Relaxed structures from a DFT study of interstitial N at the metastable form of the coincidence interface of IrAl(110) with O-terminated α-quartz SiO2(0001)

They can include metastable forms and reference structures, such as a clean host or a free molecule. Learned potentials proposed many of the starting structures, and made any amorphous part.

A periodic cell (Al64Ir64N), relaxed in r2SCAN:
129
Lattice="11.9744 0 0 0 11.9744 0 0 0 11.9744" pbc="T T T"
Ir 5.991 -0.001 -0.001
Ir 8.988 -0.001 -0.001
Ir 3.022 3.008 0.005
Ir 6.008 2.968 0.001
Ir 8.97 2.969 0.001
Ir 11.955 3.007 0.005
Ir 6.076 5.986 0.012
Ir 8.904 5.986 0.012
Ir 3.025 8.965 0.005
Ir 6.008 9.004 0.001
Ir 8.971 9.004 0.002
Ir 11.956 8.965 0.005
Ir 3.339 5.986 0.066
Ir 11.641 5.987 0.066
Al 1.502 4.53 1.445
Al 1.502 7.442 1.444
Al 1.502 1.51 1.48
Al 4.492 1.493 1.496
Al 7.489 1.484 1.502
Al 10.487 1.493 1.496
Al 4.56 4.466 1.527
Al 7.489 4.485 1.501
Al 10.419 4.466 1.527
Al 4.561 7.506 1.527
Al 7.49 7.487 1.501
Al 10.419 7.506 1.528
Al 1.503 10.462 1.479
Al 4.493 10.479 1.496
Al 7.49 10.489 1.502
Al 10.487 10.479 1.496
Ir 0.011 -0.001 2.988
Ir 2.994 -0.001 2.988
Ir 5.988 -0.001 2.996
Ir 8.991 -0.001 2.996
Ir 0.007 2.996 2.987
Ir 2.998 2.996 2.988
Ir 6 2.982 3.004
Ir 8.979 2.982 3.004
Ir 3.008 5.986 2.983
Ir 6.011 5.986 3.022
Ir 8.969 5.986 3.022
Ir 11.971 5.986 2.983
Ir 0.007 8.977 2.987
Ir 2.998 8.976 2.987
Ir 6 8.99 3.004
Ir 8.98 8.991 3.004
Al 1.502 1.502 4.483
Al 4.484 1.497 4.487
Al 7.489 1.486 4.497
Al 10.495 1.497 4.487
Al 1.502 4.503 4.47
Al 4.49 4.489 4.487
Al 7.489 4.481 4.502
Al 10.489 4.489 4.487
Al 1.503 7.47 4.469
Al 4.49 7.484 4.487
Al 7.49 7.491 4.502
Al 10.489 7.484 4.487
Al 1.502 10.471 4.483
Al 4.484 10.475 4.487
Al 7.49 10.486 4.497
Al 10.495 10.475 4.487
Ir 0.01 -0.001 5.983
Ir 2.994 -0.001 5.983
Ir 5.987 -0.001 5.984
Ir 8.992 -0.001 5.984
Ir 0.01 2.998 5.986
Ir 2.994 2.998 5.986
Ir 5.99 2.989 5.985
Ir 8.989 2.989 5.985
Ir 0.011 5.986 5.965
Ir 2.995 5.986 5.965
Ir 5.992 5.986 5.985
Ir 8.987 5.986 5.985
Ir 0.01 8.975 5.986
Ir 2.994 8.975 5.986
Ir 5.99 8.984 5.985
Ir 8.989 8.984 5.985
Al 1.502 1.499 7.484
Al 4.491 1.492 7.479
Al 7.49 1.488 7.477
Al 10.488 1.492 7.479
Al 1.502 4.52 7.498
Al 4.503 4.49 7.473
Al 7.489 4.485 7.476
Al 10.476 4.49 7.472
Al 1.503 7.453 7.498
Al 4.503 7.483 7.472
Al 7.49 7.488 7.476
Al 10.476 7.483 7.472
Al 1.502 10.474 7.484
Al 4.492 10.48 7.479
Al 7.49 10.484 7.477
Al 10.488 10.48 7.479
Ir 3.088 5.986 8.947
Ir 11.89 5.986 8.947
Ir 0.009 -0.001 8.981
Ir 2.995 -0.001 8.981
Ir 5.991 -0.001 8.977
Ir 8.988 -0.001 8.977
Ir 3.008 2.99 8.975
Ir 5.999 2.983 8.972
Ir 8.979 2.984 8.972
Ir 11.971 2.99 8.975
Ir 6.02 5.986 8.964
Ir 8.96 5.986 8.964
Ir 3.009 8.983 8.975
Ir 6 8.989 8.972
Ir 8.98 8.989 8.972
Ir 11.971 8.983 8.974
Al 1.502 4.416 10.419
Al 1.502 7.559 10.418
Al 1.502 1.505 10.494
Al 4.494 1.494 10.478
Al 7.489 1.486 10.472
Al 10.485 1.494 10.478
Al 4.555 4.472 10.467
Al 7.489 4.491 10.481
Al 10.425 4.472 10.467
Al 4.554 7.5 10.467
Al 7.49 7.481 10.482
Al 10.425 7.501 10.467
Al 1.503 10.468 10.494
Al 4.494 10.478 10.478
Al 7.49 10.486 10.472
Al 10.485 10.478 10.478
N 1.502 5.988 11.357
Ir 0.007 -0.001 11.972
Ir 2.998 -0.001 11.972

A periodic cell (Al64Ir64N), relaxed in r2SCAN:
129
Lattice="11.9744 0 0 0 11.9744 0 0 0 11.9744" pbc="T T T"
Ir 5.991 0.01 0.088
Ir 8.981 0.009 0.088
Ir 0.018 2.996 0.116
Ir 2.98 2.996 0.116
Ir 5.964 2.991 0.075
Ir 9.009 2.991 0.075
Ir 0.008 5.998 0.1
Ir 2.99 5.998 0.1
Ir 5.982 5.994 0.092
Ir 8.99 5.994 0.092
Ir -0.001 8.985 0.095
Ir 2.998 8.985 0.095
Ir 5.994 8.985 0.087
Ir 8.978 8.985 0.087
Ir 0.009 11.966 0.103
Ir 2.988 11.966 0.103
Al 1.499 1.494 1.599
Al 4.497 1.5 1.589
Al 7.486 1.518 1.571
Al 10.475 1.5 1.589
Al 1.499 4.5 1.597
Al 4.495 4.494 1.588
Al 7.486 4.476 1.574
Al 10.476 4.494 1.588
Al 1.499 7.494 1.594
Al 4.499 7.491 1.59
Al 7.486 7.486 1.584
Al 10.473 7.491 1.59
Al 1.499 10.472 1.598
Al 4.505 10.483 1.585
Al 7.486 10.488 1.582
Al 10.467 10.483 1.585
Ir 3 0 3.085
Ir 5.994 0.009 3.085
Ir 8.978 0.009 3.085
Ir 11.972 0 3.085
Ir 0 2.997 3.084
Ir 2.997 2.997 3.085
Ir 5.992 3 3.084
Ir 8.98 3 3.085
Ir 0 5.994 3.085
Ir 2.998 5.994 3.085
Ir 5.994 5.988 3.084
Ir 8.978 5.988 3.085
Ir 3.002 8.986 3.085
Ir 5.994 8.987 3.085
Ir 8.978 8.987 3.085
Ir 11.97 8.986 3.085
Al 1.499 1.494 4.57
Al 4.497 1.5 4.58
Al 7.486 1.518 4.598
Al 10.476 1.5 4.58
Al 1.499 4.5 4.573
Al 4.496 4.494 4.581
Al 7.486 4.476 4.596
Al 10.477 4.494 4.581
Al 1.499 7.494 4.575
Al 4.499 7.491 4.579
Al 7.486 7.486 4.586
Al 10.473 7.491 4.58
Al 1.499 10.472 4.572
Al 4.505 10.483 4.584
Al 7.486 10.488 4.588
Al 10.467 10.483 4.584
Ir 5.991 0.01 6.082
Ir 8.981 0.009 6.082
Ir 0.018 2.996 6.053
Ir 2.98 2.996 6.053
Ir 5.963 2.991 6.094
Ir 9.008 2.991 6.094
Ir 0.008 5.998 6.069
Ir 2.99 5.998 6.069
Ir 5.982 5.994 6.077
Ir 8.99 5.994 6.078
Ir -0.001 8.985 6.074
Ir 2.999 8.985 6.074
Ir 5.994 8.985 6.082
Ir 8.977 8.985 6.082
Ir 0.009 11.966 6.066
Ir 2.988 11.966 6.067
Al 7.486 4.549 7.525
Al 1.499 1.496 7.572
Al 4.424 1.466 7.55
Al 10.549 1.466 7.551
Al 7.486 1.557 7.619
Al 1.499 4.491 7.577
Al 4.434 4.505 7.56
Al 10.538 4.504 7.56
Al 1.499 7.495 7.572
Al 4.488 7.499 7.576
Al 7.486 7.475 7.606
Al 10.485 7.499 7.575
Al 1.499 10.468 7.567
Al 4.498 10.484 7.576
Al 7.486 10.502 7.59
Al 10.473 10.484 7.576
Ir 5.979 0.017 9.072
Ir 8.991 0.017 9.072
Ir 5.638 2.925 9.072
Ir 9.334 2.925 9.072
Ir 0.088 2.987 9.072
Ir 2.91 2.986 9.072
N 7.486 3.556 9.071
Ir 0.028 6.009 9.072
Ir 2.97 6.009 9.072
Ir 5.906 6.021 9.072
Ir 9.068 6.021 9.072
Ir 0.002 8.986 9.072
Ir 2.996 8.987 9.072
Ir 5.994 9.008 9.072
Ir 8.978 9.008 9.072
Ir 0.021 11.947 9.072
Ir 2.976 11.948 9.072
Al 7.486 1.557 10.525
Al 7.486 7.476 10.538
Al 1.499 1.496 10.572
Al 4.424 1.467 10.594
Al 10.548 1.466 10.593
Al 1.499 4.491 10.566
Al 4.434 4.505 10.584
Al 7.486 4.549 10.618
Al 10.539 4.504 10.584
Al 1.499 7.495 10.572
Al 4.488 7.499 10.568
Al 10.485 7.499 10.568
Al 1.499 10.468 10.576
Al 4.498 10.484 10.568
Al 7.486 10.502 10.554
Al 10.473 10.484 10.567

A periodic cell (Al64Ir64N), relaxed in r2SCAN:
129
Lattice="11.9744 0 0 0 11.9744 0 0 0 11.9744" pbc="T T T"
Ir 5.988 5.992 0.014
Ir 8.972 5.992 0.014
Al 1.493 1.492 1.482
Al 4.498 1.503 1.492
Al 7.48 1.507 1.495
Al 10.461 1.503 1.492
Al 1.493 4.487 1.477
Al 4.492 4.494 1.492
Al 7.48 4.508 1.509
Al 10.468 4.495 1.492
Al 1.493 7.497 1.477
Al 4.492 7.489 1.492
Al 7.48 7.476 1.509
Al 10.468 7.489 1.492
Al 1.493 10.492 1.482
Al 4.498 10.481 1.492
Al 7.48 10.476 1.496
Al 10.461 10.48 1.492
Ir 2.994 0.005 2.983
Ir 5.988 0.005 2.991
Ir 8.972 0.005 2.991
Ir 11.966 0.004 2.983
Ir 0.003 2.988 2.975
Ir 2.982 2.988 2.975
Ir 5.984 3.002 2.991
Ir 8.975 3.001 2.991
Ir 0.014 5.992 2.957
Ir 2.972 5.992 2.957
Ir 5.974 5.992 2.996
Ir 8.986 5.992 2.996
Ir 0.003 8.996 2.975
Ir 2.983 8.996 2.975
Ir 5.985 8.982 2.991
Ir 8.976 8.982 2.991
Al 1.493 1.489 4.478
Al 4.49 1.499 4.483
Al 7.48 1.516 4.499
Al 10.47 1.499 4.483
Al 1.493 4.491 4.478
Al 4.422 4.473 4.452
Al 7.48 4.535 4.534
Al 10.538 4.472 4.452
Al 7.48 7.449 4.534
Al 1.493 7.493 4.479
Al 4.422 7.511 4.452
Al 10.538 7.511 4.452
Al 1.493 10.494 4.477
Al 4.49 10.485 4.483
Al 7.48 10.468 4.499
Al 10.47 10.485 4.483
Ir 5.644 5.992 5.913
Ir 9.316 5.992 5.913
Ir 2.991 0.005 5.979
Ir 5.985 0.004 5.981
Ir 8.975 0.004 5.981
Ir 11.969 0.004 5.98
Ir 0.011 2.974 5.977
Ir 2.974 2.974 5.978
Ir 5.958 3.013 5.974
Ir 9.001 3.013 5.974
Ir 0.079 5.992 5.968
Ir 2.906 5.992 5.968
Ir 0.012 9.009 5.978
Ir 2.975 9.01 5.978
Ir 5.96 8.971 5.974
Ir 9.002 8.971 5.974
N 7.48 5.992 6.598
Al 1.493 1.492 7.481
Al 4.488 1.5 7.476
Al 7.48 1.51 7.459
Al 10.471 1.5 7.476
Al 7.48 4.419 7.534
Al 1.493 4.497 7.472
Al 4.429 4.478 7.486
Al 10.532 4.477 7.486
Al 1.493 7.487 7.472
Al 4.428 7.506 7.486
Al 10.532 7.506 7.486
Al 7.48 7.564 7.534
Al 1.493 10.492 7.481
Al 4.489 10.484 7.476
Al 7.48 10.473 7.46
Al 10.472 10.484 7.476
Ir 2.991 0.005 8.976
Ir 5.987 0.004 8.972
Ir 8.973 0.004 8.972
Ir 11.968 0.005 8.976
Ir 0.003 2.989 8.981
Ir 2.983 2.989 8.981
Ir 5.974 2.996 8.978
Ir 8.986 2.995 8.979
Ir 0.023 5.992 8.99
Ir 2.962 5.992 8.989
Ir 5.894 5.992 9.006
Ir 9.066 5.992 9.006
Ir 0.003 8.995 8.981
Ir 2.983 8.995 8.981
Ir 5.974 8.988 8.979
Ir 8.986 8.988 8.979
Al 1.493 1.494 10.477
Al 4.491 1.498 10.474
Al 7.48 1.504 10.47
Al 10.469 1.498 10.474
Al 1.493 4.491 10.477
Al 4.48 4.495 10.481
Al 7.48 4.525 10.455
Al 10.48 4.495 10.481
Al 1.493 7.493 10.477
Al 4.479 7.488 10.481
Al 7.48 7.458 10.455
Al 10.48 7.488 10.481
Al 1.493 10.49 10.477
Al 4.491 10.486 10.474
Al 7.48 10.48 10.47
Al 10.469 10.486 10.474
Ir 2.995 0.005 11.969
Ir 5.988 0.005 11.97
Ir 8.972 0.005 11.97
Ir 11.965 0.005 11.969
Ir 2.992 2.994 11.968
Ir 5.988 3.003 11.968
Ir 8.972 3.003 11.968
Ir 11.968 2.994 11.968
Ir 2.99 5.992 11.969
Ir 11.97 5.992 11.968
Ir 2.992 8.989 11.968
Ir 5.988 8.981 11.967
Ir 8.972 8.98 11.967
Ir 11.968 8.989 11.968

A periodic cell (Al63Ir63NO72Si30), relaxed in r2SCAN with the first 38 atoms held:
229
Lattice="0 8.4671 0 -14.9678 0 0 -0.5957 -0.9874 24.3808" pbc="T T T"
Al -13.239 5.797 0.033
Ir -11.657 3.868 0.146
Al -4.309 5.951 0.081
Ir -5.744 3.912 0.221
Ir -14.895 3.961 0.208
Ir -8.651 4.042 0.193
Ir -2.749 4.044 0.239
Ir -8.664 8.09 0.151
Ir -14.698 8.233 0.214
Ir -11.919 8.235 0.2
Ir -2.847 8.153 0.22
Ir -5.692 8.268 0.215
Si -12.256 1.557 21.5
Si -9.775 5.786 21.554
Si -14.774 5.717 21.72
Si -7.332 1.705 21.752
Si -2.222 1.683 21.795
Si -4.748 5.97 21.777
O -13.635 0.93 21.986
O -1.036 4.882 22.315
O -11.019 5.281 22.415
O -5.954 1.797 22.627
O -8.52 5.962 22.594
O -3.39 6.124 22.657
O -8.517 1.455 22.835
O -11.308 1.643 22.833
O -3.344 1.231 22.923
O -0.981 1.627 22.895
O -5.862 5.511 22.922
O -13.757 5.891 22.994
Al -14.227 0.885 23.607
Al -2.142 5.131 23.638
Al -4.931 0.855 23.801
Al -7.631 5.021 23.814
Al -10.921 5.033 24.148
Al -10.831 0.613 24.221
Al -1.972 0.691 24.34
Al -7.91 0.736 24.374
Al -13.239 3.762 2.089
Al -10.239 3.79 2.132
Al -10.266 8.014 2.074
Al -1.27 8.019 2.148
Ir -14.77 1.712 2.198
Ir -11.743 1.67 2.181
Ir -8.774 1.662 2.152
Ir -5.775 1.687 2.216
Ir -2.785 1.677 2.194
Al -7.26 3.8 2.174
Al -4.268 3.78 2.196
Al -1.301 3.812 2.228
Ir -14.746 5.905 2.183
Ir -11.762 5.901 2.152
Ir -8.777 5.917 2.179
Ir -5.781 5.914 2.197
Ir -2.769 5.937 2.239
Al -13.279 8.041 2.213
Al -7.257 8.009 2.168
Al -4.276 8.041 2.226
Al -13.255 1.686 4.245
Al -10.279 1.678 4.228
Al -13.269 5.914 4.229
Al -10.257 5.916 4.223
Al -7.282 5.919 4.247
Al -7.268 1.681 4.25
Al -4.271 1.685 4.279
Al -1.287 1.687 4.257
Ir -14.744 3.792 4.301
Ir -11.764 3.8 4.267
Ir -8.769 3.78 4.27
Ir -5.772 3.8 4.304
Ir -2.785 3.801 4.316
Al -4.277 5.923 4.263
Al -1.268 5.925 4.274
Ir -14.763 8.04 4.3
Ir -11.759 8.014 4.274
Ir -8.774 8.036 4.274
Ir -5.776 8.027 4.31
Ir -2.768 8.034 4.326
Ir -11.762 1.669 6.347
Ir -8.778 1.684 6.35
Ir -11.764 5.91 6.343
Ir -8.769 5.899 6.338
Ir -14.756 1.665 6.383
Ir -5.767 1.677 6.378
Ir -2.775 1.69 6.391
Al -13.263 3.792 6.414
Al -10.273 3.789 6.387
Al -7.259 3.794 6.395
Al -4.285 3.796 6.438
Al -1.263 3.794 6.413
Ir -14.751 5.923 6.366
Ir -5.769 5.912 6.375
Ir -2.774 5.907 6.38
Al -13.263 8.029 6.426
Al -10.273 8.032 6.38
Al -7.274 8.033 6.411
Al -4.252 8.038 6.43
Al -1.284 8.039 6.473
Ir -11.727 3.791 8.438
Al -10.261 5.921 8.432
Ir -8.791 8.042 8.419
Al -13.245 1.71 8.491
Al -10.295 1.674 8.502
Al -7.281 1.676 8.466
Ir -14.782 3.812 8.459
Ir -8.734 3.811 8.466
Ir -5.811 3.811 8.516
Ir -2.773 3.808 8.476
Al -13.252 5.885 8.488
Al -7.285 5.943 8.486
Al -4.261 5.935 8.509
Al -1.292 5.949 8.52
Ir -14.707 8.03 8.523
Ir -11.756 8.028 8.466
Ir -5.764 8.044 8.46
Ir -2.798 8.047 8.498
Al -4.261 1.685 8.555
Al -1.299 1.666 8.567
Ir -8.836 1.583 10.493
Ir -14.713 1.69 10.505
Ir -5.794 1.673 10.519
Ir -14.73 5.837 10.485
Ir -11.745 5.814 10.476
Ir -5.812 5.953 10.488
Ir -8.806 6.063 10.492
Al -7.271 -0.382 10.642
Ir -11.745 1.763 10.579
Ir -2.767 6.053 10.579
Ir -2.872 1.567 10.686
Al -10.129 3.862 10.655
Al -4.208 3.872 10.656
Ir -13.242 -0.386 10.878
Ir -7.351 3.773 10.862
Ir -1.261 3.763 10.881
Al -13.26 3.738 11.217
Al -10.514 7.897 11.217
Al -4.395 7.857 11.323
Al -1.032 -0.372 11.573
N -14.454 7.061 12.129
Al -7.251 5.764 12.514
Al -4.606 1.619 12.633
Al -10.11 1.67 12.595
Al -12.933 6.081 12.699
Al -2.028 5.243 12.808
Al -1.168 2.303 12.917
O -10.395 -0.055 13.046
O -13.163 4.28 13.02
O -4.828 -0.112 13.148
O -7.578 4.128 13.105
O -1.241 0.434 13.248
O -2.311 3.732 13.774
O -6.9 6.807 13.82
O -9.593 2.579 13.937
O -14.824 2.525 14.044
O -2.001 6.521 13.983
O -4.573 2.51 14.08
O -12.088 6.651 14.077
Si -5.882 -0.568 14.364
Si -13.786 3.653 14.436
Si -8.503 3.669 14.373
Si -11.131 7.864 14.437
Si -1.396 -0.58 14.563
Si -3.564 3.491 14.818
O -6.705 0.724 14.88
O -9.257 4.981 14.941
O -11.952 0.652 15.025
O -14.512 4.947 15.084
O -4.315 4.868 15.17
O -12.632 3.123 15.448
O -2.342 0.335 15.505
O -7.494 3.141 15.524
O -9.971 7.441 15.48
O -15.071 7.476 15.48
O -5.009 7.358 15.607
Si -6.977 1.736 16.115
O -2.88 2.874 16.135
Si -9.499 6.039 16.134
Si -12.106 1.77 16.179
Si -14.598 6.097 16.212
Si -4.542 5.993 16.31
Si -2.278 1.468 16.649
O -10.669 1.996 16.884
O -13.163 6.315 16.904
O -5.611 1.963 16.958
O -8.127 6.278 16.951
O -8.126 1.16 17.095
O -0.779 1.733 17.142
O -10.646 5.491 17.132
O -3.164 6.268 17.079
O -13.163 1.266 17.302
O -5.639 5.513 17.389
O -0.674 5.587 17.352
O -3.244 0.995 17.845
Si -9.527 1.393 17.863
Si -12.04 5.726 17.907
Si -7.101 5.689 18.042
Si -14.525 1.434 18.149
Si -2.07 5.763 18.139
Si -4.736 1.48 18.226
O -9.952 -0.043 18.466
O -12.491 4.305 18.529
O -7.571 4.24 18.563
O -5.449 0.206 18.879
O -2.573 4.394 18.854
O -14.874 0.087 18.979
O -9.344 2.419 19.101
O -11.873 6.784 19.112
O -14.405 2.658 19.193
O -4.591 2.691 19.286
O -7.049 6.672 19.334
O -1.929 6.88 19.287
Si -10.857 -0.578 19.696
Si -8.493 3.623 19.735
Si -13.348 3.739 19.776
Si -3.576 3.753 19.945
Si -6.27 -0.565 20.011
Si -0.966 -0.533 20.027
O -11.643 0.671 20.309
O -9.451 4.747 20.352
O -14.148 4.961 20.449
O -4.52 4.87 20.635
O -7.283 0.45 20.734
O -1.939 0.601 20.66
O -12.414 3.047 20.886
O -7.539 3.071 20.927
O -9.972 7.235 20.866
O -2.683 3.04 21.098
O -5.213 7.36 21.123
O -15.186 7.197 21.237

A periodic cell (Al63Ir63NO72Si30), relaxed in r2SCAN with the first 38 atoms held:
229
Lattice="0 8.4671 0 -14.9678 0 0 -0.5957 -0.9874 24.3808" pbc="T T T"
Al -13.239 5.797 0.033
Ir -11.657 3.868 0.146
Al -4.309 5.951 0.081
Ir -5.744 3.912 0.221
Ir -14.895 3.961 0.208
Ir -8.651 4.042 0.193
Ir -2.749 4.044 0.239
Ir -8.664 8.09 0.151
Ir -14.698 8.233 0.214
Ir -11.919 8.235 0.2
Ir -2.847 8.153 0.22
Ir -5.692 8.268 0.215
Si -12.256 1.557 21.5
Si -9.775 5.786 21.554
Si -14.774 5.717 21.72
Si -7.332 1.705 21.752
Si -2.222 1.683 21.795
Si -4.748 5.97 21.777
O -13.635 0.93 21.986
O -1.036 4.882 22.315
O -11.019 5.281 22.415
O -5.954 1.797 22.627
O -8.52 5.962 22.594
O -3.39 6.124 22.657
O -8.517 1.455 22.835
O -11.308 1.643 22.833
O -3.344 1.231 22.923
O -0.981 1.627 22.895
O -5.862 5.511 22.922
O -13.757 5.891 22.994
Al -14.227 0.885 23.607
Al -2.142 5.131 23.638
Al -4.931 0.855 23.801
Al -7.631 5.021 23.814
Al -10.921 5.033 24.148
Al -10.831 0.613 24.221
Al -1.972 0.691 24.34
Al -7.91 0.736 24.374
Al -13.244 3.767 2.09
Al -10.246 3.795 2.132
Al -10.273 8.018 2.075
Al -1.275 8.023 2.149
Ir -14.777 1.715 2.202
Ir -11.752 1.674 2.182
Ir -8.782 1.666 2.15
Ir -5.782 1.69 2.215
Ir -2.79 1.682 2.195
Al -7.265 3.805 2.173
Al -4.272 3.784 2.196
Al -1.305 3.817 2.23
Ir -14.753 5.909 2.188
Ir -11.771 5.906 2.154
Ir -8.786 5.92 2.178
Ir -5.787 5.918 2.196
Ir -2.774 5.94 2.241
Al -13.284 8.045 2.215
Al -7.264 8.013 2.168
Al -4.281 8.045 2.226
Al -13.265 1.694 4.248
Al -10.292 1.684 4.228
Al -7.281 1.687 4.246
Al -13.279 5.921 4.236
Al -10.272 5.924 4.226
Al -7.294 5.925 4.244
Al -4.281 1.691 4.277
Al -1.298 1.694 4.261
Ir -14.756 3.798 4.309
Ir -11.776 3.809 4.269
Ir -8.782 3.787 4.269
Ir -5.782 3.805 4.303
Ir -2.795 3.808 4.32
Al -4.287 5.93 4.261
Al -1.277 5.932 4.28
Ir -14.773 8.049 4.311
Ir -11.773 8.021 4.279
Ir -8.788 8.042 4.274
Ir -5.788 8.032 4.307
Ir -2.777 8.04 4.328
Ir -11.781 1.68 6.349
Ir -8.795 1.691 6.348
Ir -8.787 5.91 6.336
Ir -14.77 1.681 6.4
Ir -5.785 1.685 6.371
Ir -2.789 1.696 6.393
Al -13.275 3.806 6.416
Al -10.29 3.799 6.388
Al -7.28 3.802 6.389
Al -4.298 3.805 6.438
Al -1.282 3.806 6.426
Ir -14.765 5.931 6.382
Ir -11.783 5.92 6.352
Ir -5.784 5.919 6.371
Ir -2.79 5.919 6.386
Al -13.278 8.038 6.441
Al -10.297 8.041 6.386
Al -7.292 8.041 6.407
Al -4.27 8.046 6.425
Al -1.296 8.048 6.479
Ir -11.755 3.803 8.438
Al -10.268 5.928 8.431
Ir -8.813 8.052 8.421
Al -13.247 1.713 8.493
Al -10.315 1.684 8.495
Al -7.3 1.683 8.462
Al -4.294 1.696 8.534
Ir -14.791 3.842 8.481
Ir -8.755 3.82 8.468
Ir -5.837 3.819 8.505
Ir -2.796 3.812 8.49
Al -13.295 5.906 8.528
Al -4.28 5.942 8.505
Al -7.305 5.952 8.473
Al -1.321 5.955 8.525
Ir -14.747 8.033 8.545
Ir -11.783 8.026 8.485
Ir -5.782 8.051 8.455
Ir -2.816 8.062 8.506
Al -1.324 1.689 8.567
Ir -8.85 1.602 10.487
Ir -14.727 1.663 10.491
Ir -5.81 1.672 10.513
Ir -11.736 5.823 10.47
Ir -5.835 5.97 10.477
Ir -8.795 6.064 10.491
Al -7.301 -0.368 10.644
Ir -11.733 1.766 10.582
Ir -14.797 5.941 10.602
Ir -2.795 6.04 10.58
Ir -2.916 1.631 10.671
Al -10.162 3.873 10.654
Al -4.286 3.898 10.663
Ir -7.364 3.776 10.867
Ir -1.245 3.786 10.871
Ir -13.261 -0.347 10.973
Al -13.289 3.727 11.184
Al -10.485 7.903 11.209
Al -1.403 -0.326 11.316
Al -4.427 7.867 11.306
N -14.043 6.965 12.176
Al -7.249 5.76 12.515
Al -4.609 1.624 12.633
Al -10.117 1.679 12.596
Al -2.003 5.204 12.799
Al -12.594 5.873 12.766
Al -1.169 2.228 12.851
O -13.107 4.156 13.031
O -10.362 -0.054 13.052
O -4.831 -0.114 13.135
O -1.194 0.299 13.093
O -7.572 4.119 13.099
O -2.314 3.688 13.739
O -6.883 6.788 13.827
O -9.598 2.59 13.939
O -14.856 2.449 14.021
O -1.995 6.46 13.991
O -4.58 2.492 14.095
O -11.859 6.521 14.155
Si -5.867 -0.581 14.362
Si -13.8 3.559 14.43
Si -8.49 3.664 14.374
Si -11.019 7.834 14.465
Si -1.344 7.84 14.475
Si -3.547 3.47 14.808
O -6.696 0.703 14.885
O -9.221 4.985 14.952
O -11.926 0.558 15.058
O -14.493 4.874 15.07
O -4.293 4.849 15.17
O -2.246 0.366 15.39
O -12.654 3.025 15.445
O -15.022 7.427 15.401
O -7.479 3.124 15.517
O -9.83 7.482 15.501
O -4.98 7.346 15.595
Si -6.955 1.724 16.114
O -2.84 2.862 16.119
Si -9.434 6.049 16.146
Si -12.088 1.7 16.19
Si -14.57 6.058 16.169
Si -4.505 5.983 16.302
Si -2.23 1.444 16.592
O -10.647 1.969 16.873
O -5.583 1.954 16.946
O -13.136 6.282 16.862
O -8.061 6.259 16.961
O -8.095 1.16 17.11
O -0.741 1.697 17.125
O -10.605 5.528 17.132
O -3.12 6.271 17.053
O -13.128 1.211 17.332
O -0.641 5.587 17.33
O -5.581 5.506 17.407
O -3.219 0.94 17.761
Si -9.502 1.392 17.864
Si -12.014 5.736 17.89
Si -7.043 5.678 18.059
Si -2.034 5.77 18.122
Si -14.499 1.426 18.153
Si -4.685 1.464 18.194
O -9.921 -0.039 18.482
O -12.451 4.322 18.538
O -7.525 4.236 18.584
O -5.404 0.211 18.884
O -2.537 4.413 18.857
O -14.849 0.103 19.014
O -9.334 2.437 19.087
O -11.875 6.813 19.084
O -14.383 2.682 19.159
O -4.517 2.682 19.245
O -7.008 6.674 19.34
O -1.9 6.893 19.264
Si -10.852 -0.57 19.693
Si -8.479 3.631 19.736
Si -13.331 3.753 19.769
Si -3.547 3.763 19.936
Si -6.241 -0.552 20.01
Si -0.958 -0.526 20.034
O -11.637 0.68 20.306
O -9.44 4.758 20.345
O -14.141 4.969 20.445
O -4.511 4.868 20.63
O -7.267 0.459 20.722
O -1.946 0.601 20.657
O -12.418 3.049 20.888
O -7.542 3.075 20.938
O -9.984 7.234 20.87
O -2.67 3.046 21.101
O -5.198 7.369 21.134
O -15.196 7.198 21.251
